Relaxed structures from a DFT study of C substituting for Si at the coincidence interface of Si-terminated CoSi2(111) with Si-terminated 3C-SiC(111)

They can include metastable forms and reference structures, such as a clean host or a free molecule. Learned potentials proposed many of the starting structures, and made any amorphous part.

A periodic cell (C53Co36Si123), relaxed in r2SCAN with the first 53 atoms held:
212
Lattice="11.2757 0 0 -5.6379 9.765 0 0 0 22.6216" pbc="T T T"
Co 0.56 2.131 0.224
Co 3.724 2.077 0.18
Co 7.621 2.184 0.18
Co 5.58 5.506 0.18
Co -4.067 8.218 0.224
Co 3.518 9.182 0.224
Co -1.726 5.23 0.847
Co 1.977 5.653 0.847
Co -0.24 8.648 0.847
Si 2.005 0.775 1.145
Si 9.608 1.346 1.145
Si 5.312 7.645 1.145
Si 5.624 1.184 1.162
Si 0.259 4.25 1.183
Si 3.857 4.306 1.162
Si 7.444 4.276 1.162
Si -2.081 7.419 1.183
Si 1.834 7.861 1.183
Si 0.004 0 19.827
Si 6.062 1.487 19.945
Si 0.769 2.977 19.949
Si 3.901 3.776 19.945
Si 6.963 4.503 19.945
Si -3.438 7.615 19.949
Si 2.681 8.939 19.949
Si 2.999 0.852 20.002
Si 9.044 2.169 20.002
Si -1.332 5.279 19.962
Si 1.738 5.97 19.962
Si 4.882 6.745 20.002
Si -0.395 8.283 19.962
C -0.994 3.494 20.524
C 2.13 4.197 20.493
C -3.062 5.826 20.493
C 3.115 7.154 20.524
C -2.11 8.883 20.524
C 0.944 9.508 20.493
C 9.593 0.386 20.564
C 1.181 1.268 20.564
C 4.352 2.074 20.629
C 7.309 2.729 20.629
C 5.264 4.963 20.629
C 0.004 6.51 20.604
C 6.151 8.112 20.564
Si 5.642 3.255 22.177
Si 0.004 0 22.281
Si 2.08 3.745 22.298
Si -3.429 6.095 22.298
Si 1.361 9.69 22.298
Si -1.45 3.329 22.35
Si 3.486 6.842 22.35
Si -2.024 9.36 22.35
Si 0.004 6.51 22.529
Si 0.158 2.143 2.635
Si 3.752 2.136 2.609
Si 7.554 2.166 2.61
Si 5.631 5.444 2.611
Si -3.844 8.553 2.631
Si 3.71 8.815 2.631
Si -1.903 5.447 3.001
Si 1.889 5.36 2.998
Si 0.06 8.689 2.998
Co 1.939 0.961 3.407
Co 5.672 1.115 3.433
Co 9.477 1.177 3.408
Co 3.795 4.285 3.438
Co 7.484 4.337 3.433
Co 5.524 7.602 3.406
Co -0.013 4.31 3.493
Co -1.872 7.625 3.482
Co 1.928 7.57 3.477
Si 3.794 0.017 4.315
Si 7.595 0.057 4.255
Si 1.914 3.151 4.255
Si 5.656 3.246 4.252
Si 9.374 3.254 4.313
Si 3.784 6.463 4.313
Si 7.439 6.53 4.25
Si -5.63 9.756 4.287
Si 0.015 6.501 4.386
Si 1.881 1.033 5.755
Si 5.64 1.07 5.762
Si 9.443 1.086 5.758
Si 0.023 4.335 5.812
Si 3.772 4.335 5.765
Si 7.546 4.325 5.767
Si -1.868 7.569 5.805
Si 1.906 7.604 5.788
Si 5.625 7.607 5.757
Co 1.885 3.23 6.54
Co 5.654 3.243 6.525
Co -3.745 6.503 6.532
Co 1.895 9.756 6.543
Co -1.827 3.25 6.588
Co 3.751 6.522 6.59
Co -1.88 9.71 6.592
Co -5.627 9.751 6.641
Co 0.041 6.518 6.757
Si 3.778 2.139 7.232
Si 7.541 2.172 7.241
Si 5.64 5.415 7.232
Si 1.916 5.396 7.341
Si 0.04 2.136 7.401
Si -1.875 5.407 7.375
Si -3.777 8.645 7.402
Si 0.02 8.69 7.366
Si 3.765 8.697 7.397
C 0.357 6.762 8.635
Si 7.478 0.011 8.817
Si 5.642 3.24 8.803
Si 1.9 3.282 8.813
Si -3.717 6.446 8.808
Si -1.773 3.244 8.851
Si 3.717 6.568 8.852
Si -1.918 9.657 8.855
Si 5.639 9.732 8.95
Co 3.753 2.119 9.445
Co 5.621 5.435 9.45
Co 7.566 2.183 9.465
Co 1.731 5.569 9.647
Co -0.069 8.495 9.69
Co -1.742 5.388 9.775
Co 0.193 2.114 9.889
Co -3.854 8.501 9.881
Co 3.655 8.812 9.856
Si 5.668 1.071 10.13
Si 3.738 4.308 10.119
Si 7.503 4.352 10.138
Si 0.072 4.258 10.21
Si -1.944 7.512 10.206
Si 1.85 7.654 10.198
Si 2.049 0.932 10.286
Si 9.426 1.249 10.285
Si 5.453 7.505 10.285
Si 0.763 2.961 12.344
Si -1.353 5.301 12.26
Si 1.719 5.967 12.272
Si -3.467 7.636 12.327
Si -0.374 8.284 12.261
Si 2.71 8.959 12.33
Si 6.056 1.485 12.429
Si 3.892 3.789 12.427
Si 6.96 4.508 12.437
Si 3.008 0.807 12.457
Si 9.077 2.202 12.454
Si 4.832 6.769 12.457
Si 0.005 0.018 12.6
C -0.004 6.513 12.93
C 4.328 2.035 13.045
C 7.355 2.736 13.048
C -0.936 3.519 13.001
C 2.119 4.223 12.976
C 5.228 5.01 13.049
C -3.056 5.83 12.981
C 3.06 7.207 12.998
C -2.124 8.818 12.996
C 0.936 9.498 12.974
C 9.554 0.473 13.106
C 1.274 1.273 13.108
C 6.095 8.05 13.101
Si 0 6.513 14.848
Si 4.333 2.02 14.94
Si 7.367 2.747 14.942
Si -0.894 3.522 14.9
Si 2.144 4.258 14.896
Si 5.217 5.012 14.943
Si -3.029 5.788 14.895
Si 3.038 7.237 14.899
Si -2.141 8.782 14.897
Si 0.888 9.499 14.893
Si 9.537 0.485 14.982
Si 1.29 1.274 14.984
Si 6.093 8.024 14.979
C 4.785 0.26 15.533
C -0.458 1.771 15.549
C 8.663 4.018 15.536
C 0.417 4.768 15.51
C 3.469 5.5 15.536
C -1.719 7.026 15.51
C 1.305 7.747 15.509
C 4.339 8.488 15.548
C -3.875 9.284 15.547
C 7.799 0.988 15.556
C 2.595 2.527 15.556
C 5.639 3.259 15.558
C 6.524 6.266 15.556
Si 4.764 0.258 17.443
Si -0.461 1.764 17.43
Si 5.64 3.258 17.443
Si 8.676 3.998 17.444
Si 0.419 4.767 17.418
Si 3.48 5.517 17.445
Si -1.718 7.024 17.418
Si 1.305 7.747 17.418
Si 4.347 8.486 17.43
Si -3.878 9.288 17.429
Si 7.796 0.971 17.451
Si 2.583 2.535 17.451
Si 6.542 6.268 17.45
C 0.003 0.002 17.972
C 0.827 3.015 18.046
C -3.438 7.548 18.045
C 2.619 8.974 18.045
C 3.025 0.8 18.077
C 6.058 1.502 18.058
C 9.077 2.22 18.078
C 3.912 3.775 18.059
C 6.952 4.497 18.058
C -1.305 5.271 18.054
C 1.731 6.001 18.054
C 4.82 6.752 18.078
C -0.419 8.265 18.054

A slab (C53Co36Si123, net moment 1.9 μB), relaxed in r2SCAN with the first 53 atoms held:
212
Lattice="11.2757 0 0 -5.6379 9.765 0 0 0 33.52" pbc="T T F"
Si 0.004 0 13.895
Si 6.061 1.487 14.012
Si 0.769 2.977 14.017
Si 3.901 3.776 14.012
Si 6.963 4.503 14.012
Si -1.332 5.278 14.03
Si 1.738 5.97 14.03
Si -3.438 7.615 14.017
Si -0.395 8.283 14.03
Si 2.681 8.939 14.017
Si 2.999 0.852 14.07
Si 9.044 2.168 14.07
Si 4.882 6.745 14.07
C 9.593 0.386 14.632
C 1.181 1.268 14.632
C -0.994 3.494 14.591
C 2.13 4.197 14.561
C -3.062 5.826 14.561
C 3.115 7.154 14.591
C 6.151 8.112 14.632
C -2.11 8.883 14.591
C 0.944 9.508 14.561
C 4.352 2.074 14.696
C 7.309 2.729 14.696
C 5.264 4.963 14.696
C 0.004 6.51 14.671
Si 5.642 3.255 16.244
Si 0.004 0 16.348
Si -1.45 3.329 16.417
Si 2.08 3.745 16.365
Si -3.429 6.095 16.365
Si 3.485 6.842 16.417
Si -2.024 9.36 16.417
Si 1.361 9.69 16.365
Si 0.004 6.51 16.596
Co 0.56 2.131 16.913
Co 3.724 2.077 16.869
Co 7.621 2.183 16.869
Co 5.58 5.505 16.869
Co -4.067 8.218 16.913
Co 3.518 9.182 16.913
Co -1.726 5.23 17.536
Co 1.977 5.653 17.536
Co -0.24 8.648 17.536
Si 2.005 0.775 17.835
Si 9.608 1.346 17.835
Si 5.312 7.645 17.835
Si 5.624 1.184 17.851
Si 0.259 4.25 17.872
Si 3.857 4.306 17.851
Si 7.444 4.276 17.851
Si -2.081 7.419 17.872
Si 1.834 7.861 17.872
C 1.305 1.258 5.714
Si 6.062 1.495 6.466
Si 9.088 2.254 6.45
Si 3.918 3.776 6.46
Si 6.944 4.51 6.477
Si -1.285 5.257 6.453
Si 1.726 6.008 6.455
Si 4.773 6.771 6.46
Si -3.454 7.493 6.453
Si -0.429 8.278 6.454
Si 2.609 9.003 6.46
Si 0.065 0.059 6.593
Si 2.958 0.779 6.596
Si 0.889 2.928 6.592
C 9.572 0.509 7.038
C -0.85 3.476 7.037
C 2.166 4.23 7.047
C 6.098 8.042 7.04
C -2.189 8.787 7.04
C 4.301 2.007 7.053
C 7.361 2.752 7.075
C 5.213 5.024 7.078
C -3.017 5.749 7.074
C -0.002 6.518 7.062
C 3.039 7.251 7.065
C 0.876 9.518 7.073
C 1.302 1.256 7.386
Si 9.545 0.499 8.987
Si 4.326 2.009 9.002
Si 7.374 2.749 8.984
Si -0.865 3.501 8.986
Si 2.17 4.26 8.998
Si 5.211 5.015 8.986
Si -3.022 5.756 8.983
Si 0.003 6.515 8.974
Si 3.037 7.259 8.974
Si 6.088 8.019 8.988
Si -2.169 8.77 8.988
Si 0.866 9.51 8.986
Si 1.3 1.261 9.181
C 4.764 0.254 9.597
C 7.807 0.992 9.588
C -0.46 1.761 9.631
C 5.637 3.255 9.586
C 8.682 3.998 9.591
C 0.431 4.76 9.582
C 3.474 5.514 9.594
C 6.522 6.265 9.587
C -1.727 7.018 9.581
C 1.304 7.758 9.587
C 4.346 8.505 9.57
C -3.887 9.258 9.632
C 2.61 2.529 9.652
Si 4.755 0.256 11.52
Si 7.801 0.972 11.507
Si -0.47 1.759 11.517
Si 2.595 2.539 11.545
Si 5.642 3.256 11.499
Si 8.682 3.989 11.515
Si 0.425 4.762 11.502
Si 3.485 5.524 11.517
Si 6.538 6.268 11.506
Si -1.721 7.021 11.5
Si 1.308 7.751 11.498
Si 4.351 8.494 11.481
Si -3.884 9.269 11.517
C 0.001 0 12.035
C 3.02 0.793 12.14
C 6.058 1.5 12.105
C 9.074 2.218 12.141
C 0.828 3.011 12.108
C 3.92 3.78 12.12
C 6.953 4.495 12.102
C -1.303 5.266 12.112
C 1.734 6.002 12.114
C 4.82 6.759 12.125
C -3.44 7.536 12.11
C -0.421 8.264 12.115
C 2.623 8.977 12.096
Si 0.159 2.137 19.315
Si 3.757 2.134 19.301
Si 7.548 2.182 19.308
Si 5.614 5.441 19.307
Si -3.861 8.552 19.316
Si 3.706 8.827 19.317
Si 1.868 5.353 19.683
Si -1.936 5.456 19.685
Si 0.056 8.699 19.684
Co 1.941 0.957 20.074
Co 5.681 1.133 20.129
Co 9.472 1.194 20.084
Co 3.784 4.274 20.129
Co 7.447 4.344 20.138
Co 1.938 7.571 20.147
Co 5.501 7.598 20.084
Co -0.048 4.292 20.15
Co -1.896 7.646 20.154
Si 7.59 0.053 20.939
Si 1.896 3.154 20.931
Si 7.425 6.537 20.941
Si 5.638 9.76 20.911
Si 3.806 0.037 20.992
Si 5.636 3.249 20.981
Si 9.331 3.272 21
Si 3.767 6.441 21
Si 0 6.503 21.006
Si 1.888 1.047 22.422
Si 9.414 1.096 22.441
Si 5.606 7.593 22.442
Si 5.653 1.085 22.477
Si -0.006 4.324 22.484
Si 3.761 4.32 22.478
Si 7.502 4.337 22.492
Si -1.88 7.597 22.488
Si 1.892 7.586 22.482
Co 1.872 3.224 23.203
Co 7.503 6.532 23.223
Co 1.9 9.757 23.221
Co 5.636 9.757 23.209
Co 5.627 3.241 23.27
Co 9.395 3.251 23.266
Co 0.005 6.501 23.258
Co 3.751 6.487 23.266
Co -1.861 9.762 23.252
Si 0.002 2.153 24.027
Si 3.743 2.153 24.039
Si 7.521 2.159 24.031
Si -1.89 5.43 24.044
Si 5.641 5.423 24.032
Si -3.755 8.695 24.023
Si 3.769 8.668 24.033
Si 1.871 5.392 24.056
Si 0.012 8.672 24.054
Si 1.873 3.239 25.502
Si -3.759 6.553 25.543
Si -1.867 9.75 25.535
Si 1.884 9.754 25.542
Si 5.633 9.756 25.507
Si -1.842 3.228 25.563
Si 5.593 3.219 25.578
Si 0.003 6.496 25.557
Si 3.752 6.493 25.564
Co 0.047 2.13 26.306
Co 3.701 2.135 26.317
Co 7.512 2.172 26.305
Co -1.903 5.415 26.323
Co 5.658 5.406 26.307
Co -3.764 8.734 26.3
Co 0.013 8.669 26.348
Co 3.762 8.671 26.325
Co 1.877 5.39 26.356
Si 9.367 1.092 26.94
Si 5.638 7.553 26.935
Si 5.663 1.085 26.954
Si -0.043 4.347 26.963
Si 3.792 4.349 26.957
Si 7.519 4.327 26.96
Si -1.878 7.561 26.954
Si 1.887 7.57 27.005

A slab (C53Co36Si123, net moment 1 μB), relaxed in r2SCAN with the first 53 atoms held:
212
Lattice="11.2757 0 0 -5.6379 9.765 0 0 0 33.52" pbc="T T F"
Si 0.004 0 13.895
Si 6.061 1.487 14.012
Si 0.769 2.977 14.017
Si 3.901 3.776 14.012
Si 6.963 4.503 14.012
Si -1.332 5.278 14.03
Si 1.738 5.97 14.03
Si -3.438 7.615 14.017
Si -0.395 8.283 14.03
Si 2.681 8.939 14.017
Si 2.999 0.852 14.07
Si 9.044 2.168 14.07
Si 4.882 6.745 14.07
C 9.593 0.386 14.632
C 1.181 1.268 14.632
C -0.994 3.494 14.591
C 2.13 4.197 14.561
C -3.062 5.826 14.561
C 3.115 7.154 14.591
C 6.151 8.112 14.632
C -2.11 8.883 14.591
C 0.944 9.508 14.561
C 4.352 2.074 14.696
C 7.309 2.729 14.696
C 5.264 4.963 14.696
C 0.004 6.51 14.671
Si 5.642 3.255 16.244
Si 0.004 0 16.348
Si -1.45 3.329 16.417
Si 2.08 3.745 16.365
Si -3.429 6.095 16.365
Si 3.485 6.842 16.417
Si -2.024 9.36 16.417
Si 1.361 9.69 16.365
Si 0.004 6.51 16.596
Co 0.56 2.131 16.913
Co 3.724 2.077 16.869
Co 7.621 2.183 16.869
Co 5.58 5.505 16.869
Co -4.067 8.218 16.913
Co 3.518 9.182 16.913
Co -1.726 5.23 17.536
Co 1.977 5.653 17.536
Co -0.24 8.648 17.536
Si 2.005 0.775 17.835
Si 9.608 1.346 17.835
Si 5.312 7.645 17.835
Si 5.624 1.184 17.851
Si 0.259 4.25 17.872
Si 3.857 4.306 17.851
Si 7.444 4.276 17.851
Si -2.081 7.419 17.872
Si 1.834 7.861 17.872
Si 3.037 0.752 6.504
Si 6.074 1.502 6.512
Si 9.109 2.252 6.503
Si 0.878 3.01 6.504
Si 3.914 3.759 6.513
Si 6.946 4.509 6.514
Si -1.298 5.26 6.5
Si 1.74 6.007 6.501
Si 4.777 6.758 6.506
Si -3.462 7.508 6.505
Si -0.429 8.263 6.5
Si 2.599 9.009 6.505
Si -5.638 9.764 6.504
C 9.538 0.496 7.092
C 1.301 1.254 7.091
C 4.338 2.002 7.103
C 7.377 2.754 7.103
C -0.861 3.506 7.087
C 2.179 4.259 7.102
C 5.214 5.01 7.108
C -3.026 5.757 7.105
C 0.006 6.51 7.09
C 3.041 7.257 7.092
C 6.081 8.011 7.093
C -2.161 8.764 7.091
C 0.868 9.514 7.103
Si 9.538 0.494 8.994
Si 1.3 1.259 8.994
Si 4.335 2.005 9.007
Si 7.377 2.75 9.007
Si -0.864 3.506 8.991
Si 2.174 4.264 9.006
Si 5.214 5.011 9.01
Si -3.023 5.756 9.007
Si 0.005 6.51 8.994
Si 3.04 7.258 8.995
Si 6.084 8.012 8.995
Si -2.161 8.765 8.994
Si 0.865 9.51 9.006
C 4.766 0.251 9.623
C 7.804 0.992 9.617
C -0.443 1.754 9.595
C 2.599 2.514 9.616
C 5.641 3.255 9.615
C 8.682 3.998 9.622
C 0.434 4.76 9.608
C 3.479 5.516 9.624
C 6.522 6.261 9.618
C -1.725 7.013 9.61
C 1.305 7.757 9.61
C 4.345 8.502 9.597
C -3.891 9.274 9.596
Si 4.756 0.255 11.525
Si 7.801 0.972 11.515
Si -0.453 1.754 11.487
Si 2.584 2.526 11.515
Si 5.642 3.255 11.508
Si 8.683 3.988 11.525
Si 0.425 4.761 11.507
Si 3.487 5.522 11.525
Si 6.54 6.268 11.516
Si -1.722 7.02 11.508
Si 1.308 7.75 11.508
Si 4.352 8.493 11.488
Si -3.887 9.284 11.487
C 0.004 0 12.04
C 3.019 0.794 12.146
C 6.059 1.5 12.123
C 9.085 2.214 12.145
C 0.829 3.007 12.113
C 3.913 3.772 12.123
C 6.954 4.494 12.123
C -1.302 5.266 12.13
C 1.734 6.001 12.13
C 4.822 6.758 12.146
C -3.442 7.547 12.114
C -0.421 8.264 12.131
C 2.625 8.977 12.113
Si 0.156 2.14 19.314
Si 3.753 2.137 19.298
Si 7.545 2.184 19.303
Si 5.61 5.448 19.3
Si -3.861 8.554 19.315
Si 3.701 8.831 19.317
Si 1.856 5.374 19.683
Si -1.941 5.478 19.684
Si 0.046 8.71 19.688
Co 1.94 0.955 20.08
Co 5.676 1.143 20.131
Co 9.47 1.2 20.087
Co -0.058 4.305 20.142
Co 3.771 4.286 20.116
Co 7.444 4.353 20.128
Co 5.499 7.603 20.084
Co 1.929 7.588 20.155
Co -1.898 7.661 20.18
Si 7.583 0.067 20.941
Si 1.887 3.157 20.908
Si 7.423 6.547 20.941
Si 5.634 9.763 20.914
Si 3.809 0.053 21.022
Si 5.628 3.263 20.976
Si 9.322 3.28 20.993
Si -0.003 6.515 21.022
Si 3.764 6.452 20.993
Si 1.875 1.044 22.424
Si 9.405 1.104 22.44
Si 5.607 7.597 22.439
Si 5.656 1.117 22.478
Si -0.032 4.333 22.468
Si 3.742 4.32 22.455
Si 7.489 4.356 22.472
Si -1.862 7.632 22.52
Si 1.903 7.604 22.486
Co 7.532 0.011 23.226
Co 1.837 3.218 23.169
Co -3.761 6.541 23.216
Co 5.63 9.751 23.22
Co 3.785 0.055 23.302
Co 5.619 3.276 23.269
Co 9.361 3.277 23.257
Co 0.038 6.504 23.288
Co 3.755 6.481 23.263
Si -0.066 2.143 23.988
Si 7.506 2.174 24.04
Si 1.902 5.381 24.043
Si -1.879 5.451 24.046
Si 5.665 5.456 24.023
Si -3.747 8.702 24.031
Si 3.755 8.67 24.028
Si 3.739 2.219 24.05
Si 0.018 8.687 24.06
Si 1.709 3.163 25.38
Si 7.527 0.015 25.543
Si -3.741 6.537 25.539
Si 3.783 6.486 25.538
Si 5.614 9.75 25.541
Si 3.769 0.1 25.593
Si 5.621 3.307 25.552
Si 9.362 3.263 25.559
Si 0.078 6.483 25.583
Co -0.044 2.153 26.3
Co 7.462 2.19 26.326
Co 5.616 5.424 26.333
Co -1.84 5.451 26.332
Co 3.743 8.641 26.316
Co -3.729 8.725 26.314
Co 0.017 8.697 26.348
Co 3.624 2.615 26.385
Co 2.194 5.095 26.387
C 4.026 4.502 26.534
Si -1.883 7.608 26.948
Si 1.868 1.093 26.951
Si 9.359 1.072 26.986
Si 5.554 1.154 26.993
Si -0.007 4.345 26.959
Si 7.553 4.396 26.984
Si 1.892 7.491 26.994
Si 5.694 7.617 26.973

A slab (C52Co36Si124, net moment 1 μB), relaxed in r2SCAN with the first 53 atoms held:
212
Lattice="11.2757 0 0 -5.6379 9.765 0 0 0 33.52" pbc="T T F"
Si 0.004 0 13.895
Si 6.061 1.487 14.012
Si 0.769 2.977 14.017
Si 3.901 3.776 14.012
Si 6.963 4.503 14.012
Si -1.332 5.278 14.03
Si 1.738 5.97 14.03
Si -3.438 7.615 14.017
Si -0.395 8.283 14.03
Si 2.681 8.939 14.017
Si 2.999 0.852 14.07
Si 9.044 2.168 14.07
Si 4.882 6.745 14.07
C 9.593 0.386 14.632
C 1.181 1.268 14.632
C -0.994 3.494 14.591
C 2.13 4.197 14.561
C -3.062 5.826 14.561
C 3.115 7.154 14.591
C 6.151 8.112 14.632
C -2.11 8.883 14.591
C 0.944 9.508 14.561
C 4.352 2.074 14.696
C 7.309 2.729 14.696
C 5.264 4.963 14.696
C 0.004 6.51 14.671
Si 5.642 3.255 16.244
Si 0.004 0 16.348
Si -1.45 3.329 16.417
Si 2.08 3.745 16.365
Si -3.429 6.095 16.365
Si 3.485 6.842 16.417
Si -2.024 9.36 16.417
Si 1.361 9.69 16.365
Si 0.004 6.51 16.596
Co 0.56 2.131 16.913
Co 3.724 2.077 16.869
Co 7.621 2.183 16.869
Co 5.58 5.505 16.869
Co -4.067 8.218 16.913
Co 3.518 9.182 16.913
Co -1.726 5.23 17.536
Co 1.977 5.653 17.536
Co -0.24 8.648 17.536
Si 2.005 0.775 17.835
Si 9.608 1.346 17.835
Si 5.312 7.645 17.835
Si 5.624 1.184 17.851
Si 0.259 4.25 17.872
Si 3.857 4.306 17.851
Si 7.444 4.276 17.851
Si -2.081 7.419 17.872
Si 1.834 7.861 17.872
Si 3.037 0.752 6.504
Si 6.074 1.502 6.511
Si 9.109 2.252 6.502
Si 0.878 3.01 6.503
Si 3.914 3.759 6.513
Si 6.946 4.509 6.514
Si -1.298 5.26 6.499
Si 1.74 6.007 6.501
Si 4.777 6.758 6.506
Si -3.462 7.508 6.505
Si -0.429 8.263 6.5
Si 2.599 9.009 6.505
Si -5.638 9.764 6.504
C 9.538 0.496 7.092
C 1.301 1.254 7.091
C 4.338 2.002 7.103
C 7.377 2.754 7.103
C -0.861 3.506 7.087
C 2.179 4.259 7.102
C 5.213 5.01 7.108
C -3.026 5.757 7.104
C 0.006 6.51 7.09
C 3.041 7.257 7.092
C 6.08 8.011 7.093
C -2.161 8.764 7.091
C 0.868 9.514 7.103
Si 9.538 0.494 8.994
Si 1.3 1.259 8.994
Si 4.335 2.005 9.007
Si 7.377 2.75 9.007
Si -0.864 3.506 8.991
Si 2.174 4.264 9.006
Si 5.214 5.011 9.01
Si -3.023 5.756 9.007
Si 0.005 6.51 8.994
Si 3.04 7.258 8.994
Si 6.084 8.012 8.995
Si -2.161 8.765 8.994
Si 0.865 9.51 9.006
C 4.766 0.251 9.623
C 7.803 0.992 9.617
C -0.443 1.754 9.595
C 2.599 2.514 9.616
C 5.641 3.255 9.615
C 8.682 3.998 9.622
C 0.434 4.76 9.608
C 3.479 5.516 9.624
C 6.522 6.261 9.618
C -1.725 7.013 9.61
C 1.305 7.757 9.61
C 4.345 8.502 9.597
C -3.891 9.274 9.596
Si 4.756 0.255 11.525
Si 7.801 0.972 11.515
Si -0.453 1.754 11.487
Si 2.584 2.526 11.515
Si 5.642 3.255 11.507
Si 8.683 3.988 11.525
Si 0.425 4.761 11.507
Si 3.487 5.523 11.525
Si 6.54 6.268 11.516
Si -1.722 7.02 11.508
Si 1.308 7.75 11.508
Si 4.352 8.493 11.488
Si -3.887 9.284 11.487
C 0.004 0 12.04
C 3.018 0.794 12.146
C 6.059 1.5 12.123
C 9.085 2.214 12.146
C 0.829 3.007 12.113
C 3.913 3.772 12.123
C 6.954 4.494 12.123
C -1.302 5.266 12.13
C 1.734 6.001 12.13
C 4.822 6.758 12.146
C -3.442 7.547 12.114
C -0.421 8.264 12.131
C 2.625 8.977 12.113
Si 0.163 2.142 19.316
Si 3.759 2.139 19.304
Si 7.553 2.183 19.304
Si 5.617 5.447 19.304
Si -3.857 8.558 19.316
Si 3.708 8.832 19.316
Si 1.872 5.365 19.683
Si -1.924 5.468 19.683
Si 0.063 8.707 19.683
Co 1.945 0.963 20.085
Co 5.684 1.14 20.128
Co 9.478 1.201 20.085
Co 3.785 4.281 20.125
Co 7.458 4.353 20.127
Co 5.505 7.606 20.085
Co -0.04 4.298 20.15
Co 1.941 7.581 20.151
Co -1.89 7.657 20.151
Si 0.005 0.002 20.915
Si 7.595 0.064 20.938
Si 1.9 3.162 20.936
Si 7.431 6.545 20.937
Si 3.815 0.046 20.996
Si 5.642 3.259 20.969
Si 9.338 3.28 20.996
Si 3.773 6.447 20.994
Si 0.004 6.512 21.005
Si 1.896 1.059 22.445
Si 9.424 1.106 22.445
Si 5.619 7.603 22.445
Si 5.658 1.097 22.478
Si 0.001 4.332 22.485
Si 3.77 4.327 22.476
Si 7.511 4.346 22.478
Si -1.875 7.607 22.486
Si 1.899 7.595 22.486
Co 0.009 0.001 23.216
Co 7.545 0.005 23.213
Co 1.881 3.237 23.212
Co -3.763 6.527 23.212
Co 3.784 0.007 23.257
Co -1.884 3.268 23.256
Co 5.646 3.257 23.253
Co 0.008 6.511 23.252
Co 3.763 6.494 23.255
Si 0 2.171 24.03
Si 3.761 2.171 24.039
Si 7.529 2.168 24.04
Si 5.647 5.433 24.038
Si -3.746 8.689 24.032
Si 3.771 8.673 24.03
Si -1.879 5.441 24.054
Si 1.877 5.413 24.052
Si 0.024 8.68 24.054
Si 0.008 0.001 25.532
Si 7.529 0.002 25.53
Si 1.885 3.253 25.53
Si -3.752 6.515 25.53
Si 0.008 6.511 25.547
Si -1.872 3.262 25.553
Si 5.645 3.256 25.562
Si 3.761 6.509 25.552
Si -1.866 9.763 25.554
Co 0.01 2.169 26.315
Co 3.764 2.175 26.322
Co 7.523 2.168 26.324
Co -1.88 5.435 26.343
Co 1.885 5.415 26.341
Co 5.65 5.427 26.322
Co -3.753 8.681 26.316
Co 0.02 8.684 26.343
Co 3.768 8.684 26.315
Si 1.889 1.084 26.974
Si 5.644 1.086 26.99
Si 9.406 1.088 26.975
Si -0.001 4.339 26.996
Si 3.769 4.343 26.989
Si 7.526 4.339 26.99
Si -1.868 7.606 26.997
Si 1.895 7.589 26.996
Si 5.644 7.597 26.974
